Relaxed surfaces of W2Ti9O24 (C2/m)

Miller indices refer to the conventional cell with roughly a = 7.6 Å, b = 7.6 Å, c = 29.6 Å, beta = 93.7°. A slab's termination, or an adsorbate's site, needn't be the most stable one. Unless it was free, the lattice is the bulk crystal's, which may come from another functional.

A (001) slab with H added as an adsorbate (1 H, 48 O, 18 Ti and 4 W atoms, net moment 1 μB), relaxed in r2SCAN+U with the first 24 atoms held:
71
Lattice="5.3376 0 0 -0.0004 5.3376 0 0 0 42.7049" pbc="T T F"
O 2.511 2.566 6.076
O 5.179 5.236 6.075
Ti 1.336 1.396 6.639
Ti 4.005 4.065 6.638
O 5.189 2.578 7.022
O 2.519 5.246 7.021
O 1.369 1.427 8.572
O 4.039 4.098 8.57
Ti 2.629 0.015 8.985
Ti 5.297 2.685 8.985
O 3.978 1.373 9.416
O 1.311 4.04 9.417
O 2.648 0.025 10.981
O 5.31 2.701 10.982
Ti 3.976 1.365 11.407
Ti 1.308 4.033 11.409
O 5.318 0.035 11.829
O 2.639 2.695 11.831
O 3.972 1.357 13.388
O 1.313 4.034 13.393
Ti 5.309 0.049 13.804
Ti 2.628 2.703 13.809
O 1.318 1.353 14.227
O 3.996 4.013 14.236
O 0.003 0.058 15.852
O 2.674 2.611 15.852
Ti 4.127 3.887 16.224
O 0.065 2.679 16.297
O 2.648 5.304 16.298
W 1.421 1.243 16.391
O 1.324 1.311 18.178
O 3.996 4.001 18.175
W 3.963 3.808 19.946
O 2.84 0.143 20.121
O 5.135 2.448 20.082
O 2.451 2.819 20.079
O 0.151 5.128 20.126
W 1.34 1.142 20.258
O 1.315 1.337 22.029
O 3.982 3.987 22.026
W 3.898 4.098 23.812
O 2.685 0.052 23.889
O 5.244 2.654 23.919
Ti 1.191 1.458 23.978
O 2.633 2.744 24.35
O 5.327 5.274 24.35
O 1.331 1.32 25.966
O 3.995 3.995 25.974
Ti 2.69 2.64 26.391
Ti 0.015 5.29 26.4
O 4.014 1.311 26.803
O 1.34 3.979 26.822
O 2.682 2.648 28.359
O 0.001 5.304 28.384
Ti 4.005 1.31 28.785
Ti 1.351 3.974 28.803
O 0.017 2.634 29.219
O 2.672 5.314 29.215
O 3.92 1.397 30.766
O 1.414 3.913 30.809
Ti 2.666 0.012 31.217
Ti 0.01 2.631 31.203
O 1.249 1.235 31.624
O 4.125 4.098 31.609
O 2.751 0.007 33.187
O 5.13 2.52 33.177
Ti 4.051 4.012 33.516
Ti 1.164 1.132 33.61
O 2.481 2.836 34.197
O 0.02 5.077 34.238
H 1.784 3.5 34.331

A (001) slab with H added as an adsorbate (1 H, 48 O, 18 Ti and 4 W atoms, net moment 1 μB), relaxed in r2SCAN+U with the first 24 atoms held:
71
Lattice="5.3376 0 0 -0.0004 5.3376 0 0 0 42.7049" pbc="T T F"
O 2.511 2.566 6.076
O 5.179 5.236 6.075
Ti 1.336 1.396 6.639
Ti 4.005 4.065 6.638
O 5.189 2.578 7.022
O 2.519 5.246 7.021
O 1.369 1.427 8.572
O 4.039 4.098 8.57
Ti 2.629 0.015 8.985
Ti 5.297 2.685 8.985
O 3.978 1.373 9.416
O 1.311 4.04 9.417
O 2.648 0.025 10.981
O 5.31 2.701 10.982
Ti 3.976 1.365 11.407
Ti 1.308 4.033 11.409
O 5.318 0.035 11.829
O 2.639 2.695 11.831
O 3.972 1.357 13.388
O 1.313 4.034 13.393
Ti 5.309 0.049 13.804
Ti 2.628 2.703 13.809
O 1.318 1.353 14.227
O 3.996 4.013 14.236
O 0.002 0.058 15.853
O 2.671 2.613 15.853
Ti 4.125 3.889 16.222
O 0.062 2.678 16.299
O 2.646 5.306 16.3
W 1.419 1.246 16.392
O 1.326 1.314 18.181
O 3.993 4.005 18.175
W 3.968 3.821 19.946
O 2.839 0.148 20.126
O 5.142 2.462 20.087
O 2.457 2.823 20.086
O 0.149 5.14 20.125
W 1.343 1.154 20.258
O 1.313 1.338 22.035
O 3.984 3.997 22.033
W 3.9 4.108 23.815
O 2.678 0.052 23.9
O 5.262 2.679 23.928
Ti 1.195 1.469 23.976
O 2.649 2.742 24.352
O 5.318 5.298 24.366
O 1.334 1.335 25.976
O 4 4.003 25.984
Ti 2.702 2.632 26.392
Ti 5.334 5.314 26.405
O 4.018 1.319 26.815
O 1.345 3.999 26.835
O 2.697 2.662 28.344
O 5.327 5.313 28.405
Ti 1.354 3.996 28.749
Ti 4.008 1.343 28.823
O 0.052 2.654 29.258
O 2.644 5.318 29.266
O 3.8 1.513 30.781
H 2.494 2.916 30.883
O 1.791 3.596 30.866
Ti 2.798 0.009 31.317
Ti 0.041 2.576 31.299
O 1.2 0.98 31.714
O 4.216 4.137 31.7
O 2.914 0.149 33.267
O 0.203 2.702 33.254
Ti 1.353 1.211 33.626
Ti 4.118 3.984 33.637
O 2.903 2.822 34.102
O 0.226 0.042 34.283

A (001) slab with H added as an adsorbate (1 H, 48 O, 18 Ti and 4 W atoms, net moment 1 μB), relaxed in r2SCAN+U with the first 24 atoms held:
71
Lattice="5.3376 0 0 -0.0004 5.3376 0 0 0 42.7049" pbc="T T F"
O 2.511 2.566 6.076
O 5.179 5.236 6.075
Ti 1.336 1.396 6.639
Ti 4.005 4.065 6.638
O 5.189 2.578 7.022
O 2.519 5.246 7.021
O 1.369 1.427 8.572
O 4.039 4.098 8.57
Ti 2.629 0.015 8.985
Ti 5.297 2.685 8.985
O 3.978 1.373 9.416
O 1.311 4.04 9.417
O 2.648 0.025 10.981
O 5.31 2.701 10.982
Ti 3.976 1.365 11.407
Ti 1.308 4.033 11.409
O 5.318 0.035 11.829
O 2.639 2.695 11.831
O 3.972 1.357 13.388
O 1.313 4.034 13.393
Ti 5.309 0.049 13.804
Ti 2.628 2.703 13.809
O 1.318 1.353 14.227
O 3.996 4.013 14.236
O 5.335 0.064 15.851
O 2.674 2.61 15.853
Ti 4.124 3.891 16.223
O 0.065 2.684 16.299
O 2.64 5.304 16.299
W 1.417 1.248 16.392
O 1.326 1.315 18.181
O 3.993 4.015 18.173
W 3.965 3.825 19.944
O 2.837 0.154 20.132
O 5.136 2.463 20.081
O 2.452 2.829 20.081
O 0.148 5.142 20.128
W 1.34 1.158 20.257
O 1.307 1.353 22.034
O 3.985 3.996 22.031
W 3.899 4.111 23.812
O 2.661 0.042 23.889
O 5.275 2.702 23.939
Ti 1.196 1.474 23.971
O 2.661 2.735 24.353
O 5.3 5.319 24.362
O 1.337 1.333 25.972
O 3.986 4.023 25.991
Ti 2.702 2.648 26.391
Ti 5.331 5.336 26.402
O 4.02 1.337 26.815
O 1.325 3.993 26.833
O 2.667 2.647 28.349
O 5.33 5.336 28.4
Ti 1.327 3.981 28.742
Ti 3.98 1.322 28.826
O 0.007 2.691 29.281
O 2.636 5.304 29.259
O 3.815 1.51 30.783
H 2.407 2.909 30.909
O 1.696 3.583 30.881
Ti 5.308 2.568 31.315
Ti 2.715 5.334 31.306
O 1.098 1.053 31.716
O 4.191 4.061 31.704
O 2.802 0.086 33.267
O 0.13 2.693 33.273
Ti 1.278 1.196 33.638
Ti 4.035 3.956 33.644
O 2.828 2.776 34.109
O 0.13 0.034 34.28

A (001) slab with H added as an adsorbate (1 H, 48 O, 18 Ti and 4 W atoms), relaxed in r2SCAN+U with the first 24 atoms held:
71
Lattice="5.3376 0 0 -0.0004 5.3376 0 0 0 42.7049" pbc="T T F"
O 2.511 2.566 6.076
O 5.179 5.236 6.075
Ti 1.336 1.396 6.639
Ti 4.005 4.065 6.638
O 5.189 2.578 7.022
O 2.519 5.246 7.021
O 1.369 1.427 8.572
O 4.039 4.098 8.57
Ti 2.629 0.015 8.985
Ti 5.297 2.685 8.985
O 3.978 1.373 9.416
O 1.311 4.04 9.417
O 2.648 0.025 10.981
O 5.31 2.701 10.982
Ti 3.976 1.365 11.407
Ti 1.308 4.033 11.409
O 5.318 0.035 11.829
O 2.639 2.695 11.831
O 3.972 1.357 13.388
O 1.313 4.034 13.393
Ti 5.309 0.049 13.804
Ti 2.628 2.703 13.809
O 1.318 1.353 14.227
O 3.996 4.013 14.236
O 0.002 0.06 15.85
O 2.676 2.609 15.853
Ti 4.128 3.888 16.222
O 0.066 2.68 16.292
O 2.645 5.302 16.303
W 1.421 1.245 16.39
O 1.322 1.319 18.178
O 4.017 4.012 18.174
W 3.972 3.819 19.944
O 2.85 0.156 20.11
O 5.143 2.459 20.09
O 2.459 2.832 20.068
O 0.162 5.139 20.134
W 1.35 1.153 20.254
O 1.34 1.351 22.026
O 3.976 4.004 22.023
W 3.904 4.11 23.808
O 2.673 0.045 23.901
O 5.278 2.693 23.903
Ti 1.202 1.475 23.97
O 2.666 2.736 24.349
O 5.316 5.31 24.342
O 1.329 1.347 25.965
O 4.017 3.998 25.973
Ti 2.703 2.651 26.39
Ti 0.026 5.306 26.386
O 4.009 1.311 26.798
O 1.367 4.009 26.802
O 2.694 2.665 28.362
O 0.018 5.324 28.364
Ti 4.007 1.308 28.763
Ti 1.374 4.018 28.768
O 0.026 2.656 29.224
O 2.689 5.333 29.258
O 4.029 1.318 30.832
O 1.362 4.003 30.833
Ti 0.025 2.657 31.074
Ti 2.695 5.328 31.194
O 1.354 1.393 31.746
O 4.091 3.983 31.745
O 2.678 5.311 33.308
Ti 1.412 1.311 33.612
H 4.322 1.618 33.622
O 5.009 2.305 33.559
Ti 4.013 4.046 33.611
O 2.473 2.61 34.148
O 5.316 5.104 34.144

A (001) slab with H added as an adsorbate (1 H, 48 O, 18 Ti and 4 W atoms, net moment 1 μB), relaxed in r2SCAN+U with the first 24 atoms held:
71
Lattice="5.3376 0 0 -0.0004 5.3376 0 0 0 42.7049" pbc="T T F"
O 2.511 2.566 6.076
O 5.179 5.236 6.075
Ti 1.336 1.396 6.639
Ti 4.005 4.065 6.638
O 5.189 2.578 7.022
O 2.519 5.246 7.021
O 1.369 1.427 8.572
O 4.039 4.098 8.57
Ti 2.629 0.015 8.985
Ti 5.297 2.685 8.985
O 3.978 1.373 9.416
O 1.311 4.04 9.417
O 2.648 0.025 10.981
O 5.31 2.701 10.982
Ti 3.976 1.365 11.407
Ti 1.308 4.033 11.409
O 5.318 0.035 11.829
O 2.639 2.695 11.831
O 3.972 1.357 13.388
O 1.313 4.034 13.393
Ti 5.309 0.049 13.804
Ti 2.628 2.703 13.809
O 1.318 1.353 14.227
O 3.996 4.013 14.236
O 0.002 0.059 15.85
O 2.675 2.609 15.853
Ti 4.128 3.887 16.226
O 0.068 2.681 16.295
O 2.646 5.303 16.298
W 1.42 1.243 16.389
O 1.319 1.306 18.178
O 3.996 3.998 18.174
W 3.958 3.8 19.946
O 2.837 0.139 20.117
O 5.126 2.438 20.081
O 2.443 2.815 20.072
O 0.15 5.119 20.128
W 1.336 1.134 20.254
O 1.316 1.337 22.026
O 3.975 3.981 22.021
W 3.895 4.097 23.809
O 2.67 0.038 23.885
O 5.259 2.67 23.915
Ti 1.191 1.458 23.973
O 2.646 2.729 24.349
O 5.312 5.288 24.343
O 1.33 1.32 25.963
O 3.992 3.997 25.969
Ti 2.689 2.639 26.391
Ti 0.012 5.294 26.393
O 4.012 1.314 26.802
O 1.338 3.978 26.815
O 2.674 2.642 28.366
O 0.003 5.309 28.369
Ti 3.987 1.289 28.787
Ti 1.358 3.995 28.796
O 0.006 2.643 29.233
O 2.675 5.308 29.196
O 3.989 1.31 30.764
O 1.368 3.982 30.793
Ti 5.321 2.64 31.148
Ti 2.693 5.287 31.255
O 1.349 1.374 31.666
O 4.101 4.007 31.651
O 2.695 5.334 33.166
O 4.983 2.272 33.292
H 4.32 1.598 33.525
Ti 1.387 1.262 33.623
Ti 4.11 4.07 33.706
O 2.428 2.543 34.194
O 0.076 5.23 34.256

A (001) slab with H added as an adsorbate (1 H, 48 O, 18 Ti and 4 W atoms, net moment 1 μB), relaxed in r2SCAN+U with the first 24 atoms held:
71
Lattice="5.3376 0 0 -0.0004 5.3376 0 0 0 42.7049" pbc="T T F"
O 2.511 2.566 6.076
O 5.179 5.236 6.075
Ti 1.336 1.396 6.639
Ti 4.005 4.065 6.638
O 5.189 2.578 7.022
O 2.519 5.246 7.021
O 1.369 1.427 8.572
O 4.039 4.098 8.57
Ti 2.629 0.015 8.985
Ti 5.297 2.685 8.985
O 3.978 1.373 9.416
O 1.311 4.04 9.417
O 2.648 0.025 10.981
O 5.31 2.701 10.982
Ti 3.976 1.365 11.407
Ti 1.308 4.033 11.409
O 5.318 0.035 11.829
O 2.639 2.695 11.831
O 3.972 1.357 13.388
O 1.313 4.034 13.393
Ti 5.309 0.049 13.804
Ti 2.628 2.703 13.809
O 1.318 1.353 14.227
O 3.996 4.013 14.236
O 0.007 0.054 15.851
O 2.669 2.616 15.853
Ti 4.127 3.888 16.224
O 0.058 2.673 16.296
O 2.65 5.308 16.298
W 1.421 1.245 16.39
O 1.329 1.317 18.177
O 4.012 4.018 18.174
W 3.974 3.822 19.945
O 2.851 0.157 20.119
O 5.145 2.461 20.081
O 2.462 2.833 20.071
O 0.162 5.141 20.13
W 1.351 1.156 20.256
O 1.331 1.357 22.026
O 3.992 4.001 22.023
W 3.918 4.123 23.808
O 2.692 0.064 23.885
O 5.289 2.703 23.915
Ti 1.215 1.486 23.974
O 5.333 5.318 24.343
O 2.674 2.754 24.35
O 1.354 1.349 25.963
O 4.019 4.023 25.97
Ti 2.715 2.669 26.391
Ti 0.037 5.32 26.392
O 4.033 1.338 26.798
O 1.365 4.007 26.819
O 2.714 2.685 28.367
O 0.027 5.337 28.368
Ti 4.023 1.327 28.782
Ti 1.386 4.026 28.802
O 2.694 0.012 29.21
O 0.049 2.668 29.225
O 4.014 1.351 30.745
O 1.37 4.022 30.812
Ti 2.7 0.06 31.25
Ti 0.04 2.68 31.155
O 1.317 1.344 31.659
O 4.032 3.985 31.652
O 3.003 0.273 33.166
H 4.299 1.679 33.32
O 5.017 2.352 33.252
Ti 3.937 4.022 33.619
Ti 1.3 1.154 33.698
O 2.644 2.929 34.143
O 0.141 5.125 34.178

A (001) slab with H added as an adsorbate (1 H, 48 O, 18 Ti and 4 W atoms, net moment 1 μB), relaxed in r2SCAN+U with the first 24 atoms held:
71
Lattice="5.3376 0 0 -0.0004 5.3376 0 0 0 42.7049" pbc="T T F"
O 2.511 2.566 6.076
O 5.179 5.236 6.075
Ti 1.336 1.396 6.639
Ti 4.005 4.065 6.638
O 5.189 2.578 7.022
O 2.519 5.246 7.021
O 1.369 1.427 8.572
O 4.039 4.098 8.57
Ti 2.629 0.015 8.985
Ti 5.297 2.685 8.985
O 3.978 1.373 9.416
O 1.311 4.04 9.417
O 2.648 0.025 10.981
O 5.31 2.701 10.982
Ti 3.976 1.365 11.407
Ti 1.308 4.033 11.409
O 5.318 0.035 11.829
O 2.639 2.695 11.831
O 3.972 1.357 13.388
O 1.313 4.034 13.393
Ti 5.309 0.049 13.804
Ti 2.628 2.703 13.809
O 1.318 1.353 14.227
O 3.996 4.013 14.236
O 0.001 0.058 15.85
O 2.67 2.614 15.854
Ti 4.125 3.889 16.225
O 0.061 2.679 16.296
O 2.645 5.307 16.297
W 1.418 1.245 16.389
O 1.318 1.31 18.177
O 3.999 4.013 18.173
W 3.958 3.812 19.944
O 2.836 0.149 20.119
O 5.128 2.451 20.079
O 2.444 2.825 20.067
O 0.148 5.131 20.132
W 1.335 1.146 20.254
O 1.315 1.352 22.024
O 3.968 3.988 22.021
W 3.887 4.105 23.807
O 2.663 0.048 23.883
O 5.251 2.679 23.914
Ti 1.184 1.469 23.971
O 2.638 2.74 24.349
O 5.305 5.297 24.34
O 1.322 1.331 25.961
O 3.985 4.007 25.968
Ti 2.68 2.651 26.391
Ti 0.003 5.304 26.389
O 4.003 1.325 26.8
O 1.331 3.99 26.813
O 2.665 2.654 28.369
O 5.326 5.315 28.362
Ti 4.003 1.319 28.783
Ti 1.323 3.983 28.796
O 5.334 2.65 29.21
O 2.656 5.323 29.217
O 4.024 1.29 30.763
O 1.305 3.998 30.795
Ti 2.643 0.013 31.19
Ti 0.016 2.613 31.21
O 1.332 1.306 31.578
O 3.934 3.928 31.625
O 2.893 0.21 33.201
O 0.055 2.694 33.203
Ti 4.03 4.04 33.514
Ti 1.603 1.597 33.615
O 0.175 5.171 34.223
O 2.775 2.986 34.284
H 0.888 4.544 34.427

A (001) slab with H added as an adsorbate (1 H, 48 O, 18 Ti and 4 W atoms), relaxed in r2SCAN+U with the first 24 atoms held:
71
Lattice="5.3376 0 0 -0.0004 5.3376 0 0 0 42.7049" pbc="T T F"
O 2.511 2.566 6.076
O 5.179 5.236 6.075
Ti 1.336 1.396 6.639
Ti 4.005 4.065 6.638
O 5.189 2.578 7.022
O 2.519 5.246 7.021
O 1.369 1.427 8.572
O 4.039 4.098 8.57
Ti 2.629 0.015 8.985
Ti 5.297 2.685 8.985
O 3.978 1.373 9.416
O 1.311 4.04 9.417
O 2.648 0.025 10.981
O 5.31 2.701 10.982
Ti 3.976 1.365 11.407
Ti 1.308 4.033 11.409
O 5.318 0.035 11.829
O 2.639 2.695 11.831
O 3.972 1.357 13.388
O 1.313 4.034 13.393
Ti 5.309 0.049 13.804
Ti 2.628 2.703 13.809
O 1.318 1.353 14.227
O 3.996 4.013 14.236
O 0.002 0.059 15.852
O 2.674 2.61 15.853
Ti 4.127 3.888 16.223
O 0.066 2.68 16.298
O 2.646 5.303 16.298
W 1.42 1.244 16.39
O 1.323 1.308 18.179
O 3.994 4.002 18.174
W 3.964 3.81 19.945
O 2.837 0.141 20.123
O 5.137 2.45 20.081
O 2.453 2.816 20.078
O 0.148 5.13 20.127
W 1.34 1.144 20.256
O 1.313 1.338 22.03
O 3.979 3.983 22.029
W 3.895 4.096 23.813
O 2.679 0.045 23.891
O 5.247 2.656 23.924
Ti 1.188 1.455 23.976
O 2.636 2.737 24.354
O 5.321 5.276 24.353
O 1.33 1.317 25.969
O 3.992 3.995 25.978
Ti 2.688 2.639 26.391
Ti 0.012 5.29 26.401
O 4.013 1.312 26.809
O 1.337 3.976 26.823
O 2.677 2.643 28.364
O 5.333 5.3 28.387
Ti 4.004 1.312 28.789
Ti 1.341 3.965 28.804
O 0.009 2.632 29.215
O 2.666 5.311 29.216
O 3.927 1.386 30.775
O 1.408 3.898 30.8
Ti 5.33 2.633 31.191
Ti 2.673 5.317 31.178
O 1.237 1.205 31.652
O 4.103 4.077 31.651
O 5.249 2.565 33.246
O 2.744 0.064 33.263
Ti 1.252 1.2 33.527
Ti 4.103 4.068 33.525
O 2.495 2.814 34.173
O 0.091 5.223 34.157
H 1.808 3.496 34.265

A (001) slab with H added as an adsorbate (1 H, 48 O, 18 Ti and 4 W atoms, net moment 1 μB), relaxed in r2SCAN+U with the first 24 atoms held:
71
Lattice="5.3376 0 0 -0.0004 5.3376 0 0 0 42.7049" pbc="T T F"
O 2.511 2.566 6.076
O 5.179 5.236 6.075
Ti 1.336 1.396 6.639
Ti 4.005 4.065 6.638
O 5.189 2.578 7.022
O 2.519 5.246 7.021
O 1.369 1.427 8.572
O 4.039 4.098 8.57
Ti 2.629 0.015 8.985
Ti 5.297 2.685 8.985
O 3.978 1.373 9.416
O 1.311 4.04 9.417
O 2.648 0.025 10.981
O 5.31 2.701 10.982
Ti 3.976 1.365 11.407
Ti 1.308 4.033 11.409
O 5.318 0.035 11.829
O 2.639 2.695 11.831
O 3.972 1.357 13.388
O 1.313 4.034 13.393
Ti 5.309 0.049 13.804
Ti 2.628 2.703 13.809
O 1.318 1.353 14.227
O 3.996 4.013 14.236
O 0.001 0.06 15.85
O 2.672 2.612 15.854
Ti 4.126 3.889 16.224
O 0.063 2.68 16.297
O 2.644 5.304 16.298
W 1.419 1.245 16.391
O 1.321 1.312 18.178
O 4.004 4.016 18.175
W 3.963 3.817 19.946
O 2.841 0.153 20.121
O 5.134 2.456 20.081
O 2.45 2.829 20.068
O 0.152 5.136 20.135
W 1.341 1.151 20.257
O 1.322 1.357 22.027
O 3.974 3.992 22.025
W 3.897 4.112 23.81
O 2.673 0.055 23.887
O 5.262 2.686 23.918
Ti 1.195 1.476 23.976
O 5.315 5.304 24.342
O 2.649 2.748 24.356
O 1.332 1.339 25.965
O 3.995 4.015 25.972
Ti 2.69 2.66 26.399
Ti 0.013 5.311 26.39
O 4.012 1.334 26.804
O 1.341 3.997 26.819
O 2.682 2.669 28.382
O 0 5.325 28.358
Ti 4.019 1.328 28.785
Ti 1.333 4 28.801
O 2.667 0.002 29.218
O 0.013 2.661 29.213
O 4.096 1.246 30.766
O 1.268 4.064 30.807
Ti 2.671 0.009 31.2
Ti 0.015 2.629 31.217
O 1.429 1.402 31.621
O 3.894 3.883 31.607
O 2.888 0.122 33.177
O 5.273 2.641 33.183
Ti 3.966 3.969 33.512
Ti 1.517 1.51 33.605
O 2.664 2.897 34.233
O 0.201 5.151 34.188
H 0.897 4.486 34.32

A (001) slab (48 O, 18 Ti and 4 W atoms), relaxed in r2SCAN+U with the first 24 atoms held:
70
Lattice="5.3376 0 0 -0.0004 5.3376 0 0 0 42.7049" pbc="T T F"
O 2.511 2.566 6.076
O 5.179 5.236 6.075
Ti 1.336 1.396 6.639
Ti 4.005 4.065 6.638
O 5.189 2.578 7.022
O 2.519 5.246 7.021
O 1.369 1.427 8.572
O 4.039 4.098 8.57
Ti 2.629 0.015 8.985
Ti 5.297 2.685 8.985
O 3.978 1.373 9.416
O 1.311 4.04 9.417
O 2.648 0.025 10.981
O 5.31 2.701 10.982
Ti 3.976 1.365 11.407
Ti 1.308 4.033 11.409
O 5.318 0.035 11.829
O 2.639 2.695 11.831
O 3.972 1.357 13.388
O 1.313 4.034 13.393
Ti 5.309 0.049 13.804
Ti 2.628 2.703 13.809
O 1.318 1.353 14.227
O 3.996 4.013 14.236
O 0.003 0.058 15.851
O 2.673 2.612 15.853
Ti 4.128 3.887 16.224
O 0.063 2.677 16.295
O 2.647 5.304 16.297
W 1.421 1.244 16.39
O 1.329 1.317 18.177
O 4.013 4.019 18.175
W 3.977 3.823 19.945
O 2.855 0.159 20.12
O 5.149 2.463 20.081
O 2.465 2.834 20.07
O 0.166 5.142 20.133
W 1.354 1.157 20.258
O 1.334 1.356 22.028
O 3.988 3.994 22.025
W 3.905 4.107 23.811
O 2.674 0.042 23.888
O 5.276 2.686 23.918
Ti 1.202 1.469 23.978
O 5.317 5.304 24.346
O 2.663 2.734 24.353
O 1.34 1.332 25.966
O 4.004 4.006 25.973
Ti 2.701 2.65 26.395
Ti 0.021 5.304 26.395
O 4.022 1.324 26.808
O 1.35 3.99 26.813
O 2.688 2.657 28.371
O 0.009 5.316 28.371
Ti 4.019 1.318 28.792
Ti 1.35 3.986 28.794
O 0.019 2.651 29.22
O 2.679 5.328 29.22
O 4.018 1.311 30.783
O 1.349 3.98 30.784
Ti 2.7 0 31.216
Ti 0.032 2.668 31.216
O 1.288 1.253 31.631
O 3.956 3.923 31.63
O 2.817 0.116 33.178
O 0.148 2.784 33.178
Ti 1.33 1.295 33.563
Ti 3.998 3.964 33.562
O 0.156 0.125 34.126
O 2.824 2.794 34.125
